Relaxed structures: Im-3m Mo(110) on Fm-3m Ar(110)

8 cells of Mo(110) on 3 of Ar(110), with [001] along [1-1-2]; the film is strained by +0.7% and +0.7% in the plane and −0.4% along its normal. The learned potential PET-MAD placed the film on the substrate, for up to three pairs of terminations. DFT then relaxed up to 6 Å on each side of the interface, with the rest of the substrate held and the rest of the film rigid, and the same atoms of each slab alone.

The interface (Ar30Mo48), relaxed in r2SCAN+rVV10:
78
Lattice="3.6603 5.1765 0 -7.3206 5.1765 0 0 0 44.8" pbc="T T F"
Ar -1.846 2.585 6.592
Ar 1.814 2.585 6.592
Ar -1.846 7.762 6.592
Ar -3.669 5.165 8.517
Ar -0.009 5.165 8.517
Ar 3.651 5.165 8.517
Ar -1.841 2.585 10.428
Ar 1.82 2.585 10.428
Ar -1.841 7.761 10.428
Ar 0 0 12.425
Ar -3.66 5.176 12.425
Ar 0 5.177 12.425
Ar -1.83 2.588 14.255
Ar 1.83 2.588 14.255
Ar -1.83 7.765 14.255
Ar 0 0 16.085
Ar -3.66 5.176 16.085
Ar 0 5.177 16.085
Ar -1.83 2.588 17.915
Ar 1.83 2.588 17.915
Ar -1.83 7.765 17.915
Ar -3.694 5.18 19.841
Ar -0.037 5.176 19.831
Ar 3.624 5.175 19.821
Ar -1.91 2.587 21.733
Ar 1.76 2.591 21.73
Ar -1.896 7.773 21.753
Ar 3.566 5.201 23.535
Ar -3.738 5.202 23.594
Ar -0.108 5.16 23.57
Mo -2.465 2.691 27.343
Mo 0.278 2.692 27.344
Mo -6.127 5.276 27.342
Mo -3.379 5.277 27.336
Mo -0.635 5.278 27.337
Mo 2.111 5.28 27.342
Mo -4.295 7.869 27.344
Mo -1.553 7.871 27.343
Mo -0.635 1.398 29.446
Mo -4.296 3.985 29.445
Mo -1.551 3.986 29.446
Mo 1.194 3.986 29.446
Mo -5.21 6.573 29.444
Mo -2.464 6.573 29.444
Mo 0.28 6.573 29.444
Mo -3.381 9.161 29.448
Mo -2.466 2.691 31.664
Mo 0.28 2.692 31.663
Mo -6.126 5.279 31.664
Mo -3.38 5.279 31.663
Mo -0.636 5.279 31.663
Mo 2.11 5.28 31.664
Mo -4.296 7.867 31.663
Mo -1.55 7.868 31.664
Mo -0.635 1.397 33.871
Mo -4.295 3.985 33.871
Mo -1.55 3.985 33.871
Mo 1.195 3.985 33.871
Mo -5.21 6.574 33.871
Mo -2.465 6.574 33.871
Mo 0.28 6.574 33.871
Mo -3.38 9.162 33.871
Mo -2.465 2.691 36.089
Mo 0.28 2.691 36.089
Mo -6.126 5.279 36.089
Mo -3.38 5.279 36.089
Mo -0.635 5.279 36.089
Mo 2.11 5.279 36.089
Mo -4.295 7.868 36.089
Mo -1.55 7.868 36.089
Mo -0.636 1.4 38.188
Mo -4.296 3.988 38.188
Mo -1.551 3.988 38.188
Mo 1.194 3.988 38.188
Mo -5.211 6.577 38.188
Mo -2.466 6.577 38.188
Mo 0.279 6.577 38.188
Mo -3.381 9.165 38.188

The strained slab of Im-3m Mo(110) alone (Mo48), relaxed in r2SCAN+rVV10:
48
Lattice="3.6603 5.1765 0 -7.3206 5.1765 0 0 0 24" pbc="T T F"
Mo -2.466 2.692 6.56
Mo 0.28 2.692 6.56
Mo -6.126 5.28 6.56
Mo -3.381 5.28 6.56
Mo -0.635 5.28 6.56
Mo 2.11 5.28 6.56
Mo -4.296 7.868 6.56
Mo -1.551 7.868 6.56
Mo -0.636 1.398 8.666
Mo -4.296 3.986 8.666
Mo -1.551 3.987 8.666
Mo 1.194 3.987 8.666
Mo -5.211 6.575 8.666
Mo -2.466 6.575 8.666
Mo 0.279 6.575 8.666
Mo -3.381 9.163 8.666
Mo -2.466 2.692 10.88
Mo 0.28 2.692 10.88
Mo -6.126 5.28 10.88
Mo -3.381 5.28 10.88
Mo -0.636 5.28 10.88
Mo 2.11 5.28 10.88
Mo -4.296 7.868 10.88
Mo -1.551 7.868 10.88
Mo -0.635 1.398 13.099
Mo -4.296 3.986 13.099
Mo -1.55 3.986 13.099
Mo 1.195 3.986 13.099
Mo -5.211 6.574 13.099
Mo -2.466 6.574 13.099
Mo 0.28 6.574 13.099
Mo -3.381 9.162 13.099
Mo -2.466 2.692 15.317
Mo 0.28 2.692 15.317
Mo -6.126 5.28 15.317
Mo -3.381 5.28 15.317
Mo -0.635 5.28 15.317
Mo 2.11 5.28 15.317
Mo -4.296 7.868 15.317
Mo -1.551 7.868 15.317
Mo -0.636 1.401 17.417
Mo -4.296 3.989 17.417
Mo -1.551 3.989 17.417
Mo 1.194 3.989 17.417
Mo -5.212 6.577 17.417
Mo -2.466 6.577 17.417
Mo 0.279 6.577 17.417
Mo -3.381 9.165 17.417
